Relaxed surfaces of InYTe2 (R3m)

Miller indices refer to the conventional cell with roughly a = 4.4 Å, c = 24.3 Å. A slab's termination, or an adsorbate's site, needn't be the most stable one. Unless it was free, the lattice is the bulk crystal's, which may come from another functional.

A (0001) slab (4 In, 8 Te and 4 Y atoms), relaxed in r2SCAN+rVV10 with the first 6 atoms held:
16
Lattice="4.3467 0 0 0 7.5288 0 0 0 31.7682" pbc="T T F"
Te 2.173 1.255 13.598
Te 0 5.019 13.598
In 0 2.51 15.884
In 2.173 6.274 15.884
Te 2.173 1.255 18.251
Te 0 5.019 18.251
In 0 0.059 8.044
Te 0 2.495 10.018
Te 2.173 6.285 10.006
Y 2.173 3.737 11.763
Y 0 0.025 11.852
Y 2.173 6.264 20.022
Y 0 2.518 20.075
Te 2.173 3.789 21.819
Te 0 7.516 21.844
In 2.173 1.341 23.699

A (01-15) slab (5 In, 10 Te and 5 Y atoms), relaxed in r2SCAN+rVV10 with the first 4 atoms held:
20
Lattice="4.3467 0 0 2.1734 10.352 0 0 0 27.8389" pbc="T T F"
Te 2.173 0.088 13.638
Y 4.347 2.275 13.727
Te 2.173 4.457 13.813
In 4.347 7.036 14.2
Te 2.174 4.82 7.649
Te 2.174 9.059 7.831
Y 4.347 6.916 7.995
In 2.173 1.316 8.083
Te 4.347 2.327 10.626
Y 2.173 4.502 10.693
Te 4.347 6.709 10.952
In 2.173 9.217 11.056
Te 2.174 8.251 16.518
Y 2.173 0.085 16.698
Te 4.347 2.251 16.861
In 2.173 4.915 17.282
Y 2.173 7.972 19.454
Te 4.346 5.904 19.727
Te 4.346 10.153 19.828
In 4.346 2.237 20.028

A (10-11) slab (4 In, 8 Te and 4 Y atoms), relaxed in r2SCAN+rVV10 with the first 6 atoms held:
16
Lattice="4.3467 0 0 -2.1734 8.3292 0 0 0 29.4847" pbc="T T F"
Y 2.173 4.706 12.881
In 2.173 0.594 13.508
Te 0 3.122 14.392
Te 2.173 6.851 15.093
Y 0 5.273 16.603
In 0 1.161 17.229
Te 2.173 5.098 7.611
In 2.173 7.642 9.234
Y 0 4.035 9.361
Te 2.173 2.437 10.846
Te 0 6.328 11.345
Te 2.173 3.658 18.166
Te 0 7.472 18.829
Y 2.173 5.825 20.191
In 2.173 2.352 21.278
Te 0 4.593 21.948

A (02-21) slab (7 In, 14 Te and 7 Y atoms), relaxed in r2SCAN+rVV10 with the first 10 atoms held:
28
Lattice="4.3467 0 0 -2.1734 16.5159 0 0 0 28.7908" pbc="T T F"
In 0 7.856 12.203
Y 0 12.004 12.519
Te 2.173 5.48 13.28
Te 2.173 10.12 13.634
In 2.173 15.971 14.08
Y 0 3.603 14.396
Te 0 13.595 15.157
Te 2.173 1.719 15.511
In 2.173 7.57 15.956
Y 2.173 11.718 16.272
Te 0 13.646 7.432
In 2.173 7.799 8.375
Y 2.173 12.207 8.871
Te 0 5.721 9.468
In 0 15.719 9.673
Te 0 10.239 9.899
Y 2.173 3.972 10.777
Te 2.173 13.912 11.337
Te 0 2.058 11.679
Te 0 5.215 17.037
Te 0 9.772 17.368
Y 2.173 3.251 18.059
In 0 15.982 18.164
Te 2.173 13.308 18.918
Te 0 1.669 19.411
Y 0 11.413 19.862
In 0 7.753 20.161
Te 2.173 9.771 21.273
